Relaxed point defects in ScMgAuO3 (R-3m)

Each is one defect in a periodic cell, named by the atoms that it adds and removes. Nearby atoms may have rearranged, and its site needn't be the most stable one. Unless it was free, the lattice is the bulk crystal's, which may come from another functional.

Mg in place of one Sc atom (Au38Mg39O114Sc37, charge -1), relaxed in r2SCAN:
228
Lattice="-11.3611 -8.4335 0 1.623 -14.0558 0 -3.246 -1.8741 17.2591" pbc="T T T"
Sc -8.113 -19.68 0.004
Sc -9.736 -16.869 0.001
Sc -6.49 -16.869 0
Sc -8.113 -14.057 0
Sc -4.867 -14.057 -0.001
Sc -9.736 -11.245 0.002
Sc -6.491 -11.245 0.002
Sc -3.244 -11.245 0
Sc 0.002 -11.245 0.002
Sc -11.359 -8.434 0.003
Sc -8.113 -8.434 0.004
Sc -4.868 -8.433 0
Sc -1.621 -8.434 -0.001
Sc -6.49 -5.623 0
Sc 0.002 -5.623 -0.001
O -9.737 -18.742 1.041
O -6.49 -18.742 1.04
O -8.114 -15.931 1.039
O -4.866 -15.93 1.038
O -1.621 -15.93 1.037
O -9.736 -13.12 1.04
O -6.49 -13.12 1.04
O -3.244 -13.12 1.039
O 0 -13.12 1.039
O -8.114 -10.31 1.042
O -4.867 -10.309 1.039
O -1.622 -10.308 1.039
O -9.737 -7.498 1.042
O -6.489 -7.497 1.04
O -3.243 -7.497 1.037
O 0.002 -7.497 1.039
O -4.866 -4.685 1.039
O -1.621 -4.686 1.038
O 0.001 -1.876 1.039
Mg -9.733 -18.744 3.004
Mg -6.489 -18.744 3.005
Mg -8.114 -15.932 2.999
Mg -4.865 -15.932 2.999
Mg -1.62 -15.93 2.998
Mg -9.736 -13.117 3.001
Mg -6.49 -13.121 3.001
Mg -3.243 -13.119 2.999
Mg 0.003 -13.117 3
Mg -11.359 -10.307 3
Mg -8.112 -10.306 3.005
Mg -4.868 -10.308 3
Mg -1.621 -10.306 3
Mg -9.732 -7.496 3.007
Mg -6.491 -7.494 3.005
Mg -3.245 -7.495 2.998
Mg 0.003 -7.496 3
Mg -4.868 -4.687 3.002
Mg -1.621 -4.685 2.999
O -8.111 -19.679 3.518
O -9.736 -16.868 3.517
O -6.49 -16.866 3.513
O -3.242 -16.867 3.516
O -11.359 -14.055 3.517
O -8.114 -14.057 3.517
O -4.865 -14.057 3.517
O -1.62 -14.056 3.516
O -9.736 -11.244 3.518
O -6.489 -11.248 3.517
O -3.244 -11.245 3.517
O 0.001 -11.244 3.517
O -11.36 -8.433 3.513
O -8.111 -8.434 3.519
O -4.866 -8.434 3.513
O -1.621 -8.432 3.516
O -6.489 -5.621 3.518
O -3.243 -5.622 3.517
O -1.62 -2.812 3.516
Au -8.113 -19.68 5.591
Au -9.734 -16.868 5.584
Au -6.49 -16.862 5.58
Au -3.242 -16.864 5.584
Au -11.358 -14.055 5.584
Au -8.116 -14.058 5.583
Au -4.865 -14.055 5.584
Au -1.62 -14.058 5.583
Au -9.738 -11.242 5.585
Au -6.49 -11.249 5.585
Au -3.242 -11.245 5.583
Au 0 -11.242 5.584
Au -11.364 -8.434 5.58
Au -8.109 -8.436 5.592
Au -4.863 -8.435 5.579
Au -1.621 -8.431 5.582
Au -6.489 -5.62 5.591
Au -3.243 -5.623 5.584
Au -1.62 -2.814 5.582
O -11.357 -19.68 7.628
O -8.103 -19.684 7.627
O -9.734 -16.87 7.629
O -6.489 -16.86 7.625
O -3.244 -16.868 7.628
O -11.358 -14.057 7.628
O -8.113 -14.059 7.627
O -4.866 -14.055 7.628
O -1.62 -14.059 7.628
O -9.734 -11.245 7.629
O -6.489 -11.245 7.628
O -3.24 -11.246 7.628
O -11.364 -8.439 7.626
O -8.112 -8.427 7.628
O -4.859 -8.438 7.625
O -1.621 -8.433 7.626
O -6.495 -5.627 7.627
O -3.244 -5.623 7.629
O -1.618 -2.812 7.626
Sc -9.684 -20.617 8.628
Sc -11.352 -17.81 8.625
Sc -8.086 -17.85 8.631
Sc -4.891 -17.849 8.628
Sc -9.731 -15.002 8.63
Sc -6.49 -15.001 8.635
Sc -3.248 -15.002 8.631
Sc -11.353 -12.175 8.629
Sc -8.111 -12.176 8.625
Sc -4.869 -12.175 8.63
Sc -1.611 -12.183 8.631
Sc -12.974 -9.37 8.634
Sc -3.248 -9.367 8.634
Sc -9.709 -9.328 8.632
Sc -6.514 -9.328 8.628
Mg -8.112 -6.561 8.629
Sc -4.917 -6.56 8.632
Sc -1.629 -6.56 8.629
Sc -3.25 -3.752 8.626
O -11.356 -21.554 9.631
O -6.488 -18.75 9.631
O -9.741 -18.739 9.634
O -11.36 -15.932 9.632
O -8.112 -15.933 9.632
O -4.868 -15.932 9.631
O -1.621 -15.932 9.634
O -9.734 -13.122 9.632
O -6.488 -13.118 9.634
O -3.242 -13.12 9.632
O -11.357 -10.308 9.632
O -8.111 -10.316 9.635
O -4.865 -10.307 9.63
O -1.618 -10.31 9.634
O -9.728 -7.494 9.632
O -6.496 -7.494 9.632
O -3.244 -7.497 9.631
O -4.86 -4.682 9.635
O -1.619 -4.685 9.632
Au -11.359 -21.552 11.675
Au -9.739 -18.74 11.679
Au -6.488 -18.743 11.668
Au -11.359 -15.934 11.677
Au -8.115 -15.931 11.676
Au -4.87 -15.93 11.675
Au -1.619 -15.934 11.678
Au -12.981 -13.122 11.676
Au -9.736 -13.122 11.676
Au -6.489 -13.117 11.677
Au -3.243 -13.124 11.676
Au -11.361 -10.309 11.676
Au -8.115 -10.313 11.68
Au -4.863 -10.309 11.674
Au -1.62 -10.311 11.677
Au -9.738 -7.501 11.668
Au -6.49 -7.499 11.669
Au -3.245 -7.498 11.676
Au -4.865 -4.684 11.68
O -11.36 -21.554 13.743
O -9.737 -18.742 13.746
O -6.49 -18.743 13.741
O -11.36 -15.932 13.743
O -8.114 -15.93 13.743
O -4.869 -15.93 13.743
O -1.621 -15.932 13.744
O -12.982 -13.121 13.743
O -9.737 -13.12 13.743
O -6.49 -13.117 13.743
O -3.243 -13.122 13.742
O -11.361 -10.309 13.744
O -8.115 -10.308 13.747
O -4.865 -10.309 13.742
O -1.621 -10.31 13.744
O -9.737 -7.497 13.741
O -6.49 -7.498 13.741
O -3.244 -7.498 13.743
O -4.867 -4.686 13.747
Mg -11.358 -19.681 14.261
Mg -8.112 -19.681 14.255
Mg -12.983 -16.869 14.259
Mg -9.735 -16.869 14.26
Mg -6.491 -16.872 14.255
Mg -3.247 -16.868 14.259
Mg -11.359 -14.058 14.26
Mg -8.113 -14.057 14.26
Mg -4.868 -14.057 14.259
Mg -1.62 -14.058 14.261
Mg -12.982 -11.246 14.262
Mg -9.738 -11.245 14.26
Mg -6.491 -11.243 14.259
Mg -3.245 -11.248 14.259
Mg -11.357 -8.433 14.258
Mg -8.114 -8.431 14.255
Mg -4.869 -8.434 14.256
Mg -6.493 -5.625 14.254
Mg -3.245 -5.624 14.259
O -12.982 -22.49 16.222
O -11.36 -19.68 16.222
O -8.113 -19.679 16.219
O -12.982 -16.868 16.22
O -9.736 -16.867 16.221
O -6.49 -16.867 16.218
O -3.243 -16.866 16.22
O -11.359 -14.057 16.221
O -8.114 -14.056 16.22
O -4.867 -14.056 16.22
O -12.983 -11.245 16.222
O -9.738 -11.246 16.222
O -6.49 -11.245 16.22
O -3.244 -11.246 16.22
O -11.36 -8.435 16.221
O -8.113 -8.434 16.219
O -4.866 -8.435 16.219
O -6.49 -5.623 16.218
O -3.243 -5.623 16.22
Sc -6.49 -18.742 17.256
Sc -4.867 -15.931 17.257
Sc -6.491 -7.497 17.256
Sc -4.867 -4.686 17.257
